Relaxed structures: Pnma SrY2O4(001) on Pm-3m SrTiO3(110)

2 cells of SrY2O4(001) on 3 of SrTiO3(110), with [010] along [1-11]; the film is strained by −0.7% and −4.7% in the plane and +1.5% along its normal. The learned potential PET-MAD placed the film on the substrate, for up to three pairs of terminations. DFT then relaxed up to 6 Å on each side of the interface, with the rest of the substrate held and the rest of the film rigid, and the same atoms of each slab alone.

The interface (127 O, 37 Sr, 21 Ti and 32 Y atoms), relaxed in r2SCAN+rVV10:
217
Lattice="3.902 5.5182 0 -7.804 5.5182 0 0 0 56" pbc="T T F"
O -5.85 4.438 6.697
O -1.948 4.438 6.697
O 1.954 4.438 6.697
O 0.002 2.602 7.602
O -3.9 8.12 7.602
O 0.002 8.12 7.602
Ti -1.95 3.034 7.725
Ti 1.952 3.034 7.725
Ti -1.95 8.552 7.725
Sr 0.002 0.075 7.779
Sr -3.901 5.593 7.779
Sr 0.001 5.593 7.779
O -5.852 6.721 9.015
O -1.95 6.721 9.015
O 1.952 6.721 9.015
O -1.952 3.964 9.275
O 1.951 3.964 9.275
O -1.952 9.482 9.275
Sr -3.901 2.793 10.549
Sr 0.001 2.793 10.549
O -3.902 5.501 10.51
O 0 5.502 10.51
Ti -5.851 5.583 10.502
Ti -1.949 5.583 10.502
Ti 1.953 5.583 10.502
Sr -3.901 8.312 10.549
O -3.902 11.02 10.51
O -1.951 1.38 11.895
O -5.853 4.139 11.895
O -1.951 4.139 11.895
O 1.951 4.139 11.895
O -5.853 6.898 11.895
O -1.951 6.898 11.895
Sr 0 0 13.275
O -3.902 2.759 13.275
Ti -1.951 2.759 13.275
O 0 2.759 13.275
Ti 1.951 2.759 13.275
Sr -3.902 5.518 13.275
Sr 0 5.518 13.275
O -3.902 8.277 13.275
Ti -1.951 8.277 13.275
O -1.951 1.38 14.654
O -5.853 4.139 14.654
O -1.951 4.139 14.654
O 1.951 4.139 14.654
O -5.853 6.898 14.654
O -1.951 6.898 14.654
O 0 0 16.034
Sr -3.902 2.759 16.034
Sr 0 2.759 16.034
Ti -5.853 5.518 16.034
O -3.902 5.518 16.034
Ti -1.951 5.518 16.034
O 0 5.518 16.034
Ti 1.951 5.518 16.034
Sr -3.902 8.277 16.034
O -1.951 1.38 17.413
O -5.853 4.139 17.413
O -1.951 4.139 17.413
O 1.951 4.139 17.413
O -5.853 6.898 17.413
O -1.951 6.898 17.413
Sr 0 0 18.793
O -3.902 2.759 18.793
Ti -1.951 2.759 18.793
O 0 2.759 18.793
Ti 1.951 2.759 18.793
Sr -3.902 5.518 18.793
Sr 0 5.518 18.793
O -3.902 8.277 18.793
Ti -1.951 8.277 18.793
O -1.961 4.174 20.106
O 1.987 4.181 20.099
O -1.969 1.411 20.229
O -5.885 4.166 20.152
O -5.854 6.936 20.228
O -1.942 6.911 20.196
O -3.932 5.495 21.513
Ti -5.859 5.569 21.544
Sr 0.009 8.228 21.483
Sr -3.883 8.274 21.462
O 0.017 0.063 21.574
Sr -0.021 2.754 21.554
O -0.004 5.424 21.568
Ti -1.944 5.504 21.561
Ti 1.986 5.462 21.612
O 2.094 3.939 22.75
O -2.087 3.974 22.802
O -2.025 9.513 22.859
O -1.971 6.799 22.98
O -5.786 6.786 23.083
O 1.907 6.764 23.082
Sr -3.889 5.571 24.1
O 0 2.819 24.235
Sr 0.014 5.427 24.189
Sr 0.026 0.137 24.406
Ti -1.975 2.824 24.398
Ti -1.934 8.467 24.352
Ti 1.895 2.811 24.478
O -0.145 7.908 24.681
O -3.622 7.882 25.004
O 2.086 4.355 25.208
O -2.207 4.38 25.362
O -5.626 4.415 25.452
O -1.672 1.848 26.047
O -6.185 7.332 26.276
O 0.092 4.983 26.561
Sr -3.631 3.327 27.051
O -4.15 10.178 27.104
Sr -1.71 6.133 27.186
Y -0.117 3.008 27.311
Y -6.143 5.302 27.521
Y 1.859 5.698 27.451
Y -4.28 8.12 27.483
O -3.989 5.801 27.789
O -2.054 8.491 27.851
O -1.733 4.092 28.683
O 0.275 6.906 28.744
O -0.493 1.352 28.906
O 1.41 3.874 28.864
O -4.069 7.876 29.728
O -5.99 5.125 29.753
Y -0.155 5.091 30.142
Y -3.798 5.622 30.096
Y -1.831 8.37 30.094
Y -2.103 2.357 30.167
Sr 1.384 1.963 30.619
Sr -4.436 10.225 30.591
O -3.77 3.536 30.999
O -1.809 6.276 30.956
O -0.625 3.391 31.431
O 1.346 6.094 31.39
O -4.52 6.125 32.191
O -2.569 8.884 32.191
O 0.145 0.765 32.642
O 2.096 3.524 32.642
Sr -2.498 4.698 32.974
Sr -0.547 7.457 32.974
Y 0.117 2.848 33.513
Y -5.998 5.105 33.461
Y 2.068 5.607 33.513
Y -4.047 7.864 33.461
O -2.096 2.349 33.87
O -0.145 5.108 33.87
O -4.393 3.964 34.66
O -2.442 6.723 34.66
O -5.521 6.844 34.968
O -3.57 9.603 34.968
O -0.014 2.942 35.759
O 1.937 5.701 35.759
Y -2.227 2.44 36.117
Y -0.276 5.199 36.117
Y -3.916 5.701 36.169
Y -1.965 8.46 36.169
Sr 0.389 0.592 36.655
Sr 2.34 3.351 36.655
O -2.255 4.525 36.989
O -0.304 7.284 36.989
O -5.397 4.685 37.437
O -3.446 7.444 37.437
O -1.495 1.925 38.227
O 0.456 4.684 38.227
O -6.158 7.284 38.675
O -4.207 10.043 38.675
Sr -3.514 3.354 39.009
Sr -1.563 6.113 39.009
Y -0.014 2.942 39.495
Y -6.13 5.198 39.548
Y 1.937 5.701 39.495
Y -4.179 7.957 39.548
O -3.917 5.7 39.905
O -1.966 8.46 39.905
O -1.619 4.085 40.697
O 0.332 6.845 40.697
O -0.49 1.205 41.003
O 1.461 3.964 41.003
O -5.998 5.107 41.796
O -4.047 7.867 41.796
Y -2.096 2.346 42.204
Y -0.145 5.105 42.204
Y -3.786 5.608 42.153
Y -1.835 8.367 42.153
Sr -6.4 7.456 42.691
Sr -4.449 10.216 42.691
O -3.757 3.523 43.023
O -1.806 6.282 43.023
O -0.616 3.365 43.472
O 1.335 6.124 43.472
O -4.52 6.125 44.261
O -2.569 8.884 44.261
O 0.135 0.765 44.67
O 2.086 3.525 44.67
Sr -2.527 4.721 45.034
Sr -0.576 7.48 45.034
Y -6.005 5.106 45.538
Y -4.054 7.865 45.538
Y 0.122 2.842 45.577
Y 2.073 5.602 45.577
O -2.106 2.352 45.861
O -0.155 5.111 45.861
O -4.394 3.97 46.762
O -2.443 6.729 46.762
O -5.704 6.964 46.926
O -3.752 9.723 46.926
O -0.169 3.05 47.942
O 1.782 5.809 47.942
Y -2.531 2.652 48.005
Y -0.58 5.411 48.005
Y -4.049 5.797 48.423
Y -2.098 8.556 48.423
Sr 0.25 0.685 48.516
Sr 2.201 3.444 48.516
O -2.339 4.585 48.907
O -0.388 7.344 48.907
O -5.804 4.969 49.321
O -3.853 7.728 49.321

The strained slab of Pnma SrY2O4(001) alone (64 O, 16 Sr and 32 Y atoms), relaxed in r2SCAN+rVV10:
112
Lattice="3.902 5.5182 0 -7.804 5.5182 0 0 0 36" pbc="T T F"
O -1.892 2.191 6.524
O 0.059 4.95 6.524
O -6.243 7.336 6.93
O -4.292 10.095 6.93
Sr -3.637 3.424 7.321
Sr -1.686 6.183 7.321
Y -0.145 3.025 7.431
Y 1.806 5.784 7.431
Y -6.427 5.397 7.811
Y -4.476 8.156 7.811
O -4.063 5.794 7.884
O -2.112 8.553 7.884
O -1.791 4.188 8.898
O 0.16 6.947 8.898
O -0.5 1.206 9.074
O 1.451 3.965 9.074
O -6.013 5.104 9.956
O -4.062 7.863 9.956
Y -3.784 5.596 10.247
Y -1.833 8.355 10.247
Y -2.103 2.339 10.298
Y -0.152 5.098 10.298
Sr 1.374 1.95 10.807
Sr 3.325 4.71 10.807
O -3.773 3.519 11.145
O -1.822 6.278 11.144
O -0.627 3.366 11.571
O 1.324 6.125 11.571
O -4.524 6.116 12.357
O -2.573 8.875 12.357
O 0.141 0.756 12.808
O 2.092 3.515 12.808
Sr -2.502 4.689 13.14
Sr -0.551 7.448 13.14
Y -6.002 5.096 13.627
Y -4.051 7.855 13.627
Y 0.113 2.839 13.678
Y 2.064 5.598 13.678
O -2.1 2.34 14.035
O -0.149 5.099 14.035
O -4.397 3.955 14.826
O -2.446 6.714 14.826
O -5.525 6.835 15.134
O -3.574 9.594 15.134
O -0.018 2.933 15.925
O 1.933 5.692 15.925
Y -2.231 2.431 16.283
Y -0.28 5.19 16.283
Y -3.92 5.692 16.335
Y -1.969 8.451 16.335
Sr 0.385 0.583 16.821
Sr 2.335 3.342 16.821
O -2.259 4.516 17.155
O -0.308 7.275 17.155
O -5.401 4.675 17.603
O -3.45 7.434 17.603
O -1.499 1.916 18.393
O 0.452 4.675 18.393
O -6.162 7.275 18.841
O -4.211 10.034 18.841
Sr -3.518 3.345 19.175
Sr -1.567 6.104 19.175
Y -0.019 2.933 19.661
Y -6.134 5.189 19.714
Y 1.932 5.692 19.661
Y -4.183 7.948 19.714
O -3.921 5.691 20.071
O -1.97 8.45 20.071
O -1.623 4.076 20.863
O 0.328 6.835 20.863
O -0.494 1.196 21.169
O 1.457 3.955 21.169
O -6.002 5.098 21.962
O -4.051 7.857 21.962
Y -3.79 5.598 22.318
Y -1.839 8.358 22.318
Y -2.1 2.337 22.37
Y -0.149 5.096 22.37
Sr -6.405 7.447 22.857
Sr -4.454 10.206 22.857
O -3.761 3.514 23.189
O -1.81 6.273 23.189
O -0.62 3.355 23.638
O 1.331 6.114 23.638
O -4.524 6.116 24.427
O -2.573 8.875 24.427
O 0.13 0.756 24.836
O 2.081 3.515 24.836
Sr -2.532 4.712 25.2
Sr -0.581 7.471 25.2
Y 0.118 2.833 25.743
Y -6.009 5.097 25.704
Y 2.069 5.592 25.743
Y -4.058 7.856 25.704
O -2.111 2.342 26.027
O -0.16 5.101 26.027
O -4.399 3.961 26.928
O -2.448 6.72 26.928
O -5.708 6.955 27.092
O -3.757 9.714 27.092
O -0.173 3.041 28.108
O 1.778 5.8 28.108
Y -2.535 2.643 28.171
Y -0.584 5.402 28.171
Y -4.053 5.787 28.589
Y -2.102 8.547 28.589
Sr 0.246 0.676 28.681
Sr 2.197 3.435 28.681
O -2.343 4.576 29.073
O -0.392 7.335 29.073
O -5.808 4.96 29.487
O -3.857 7.719 29.487
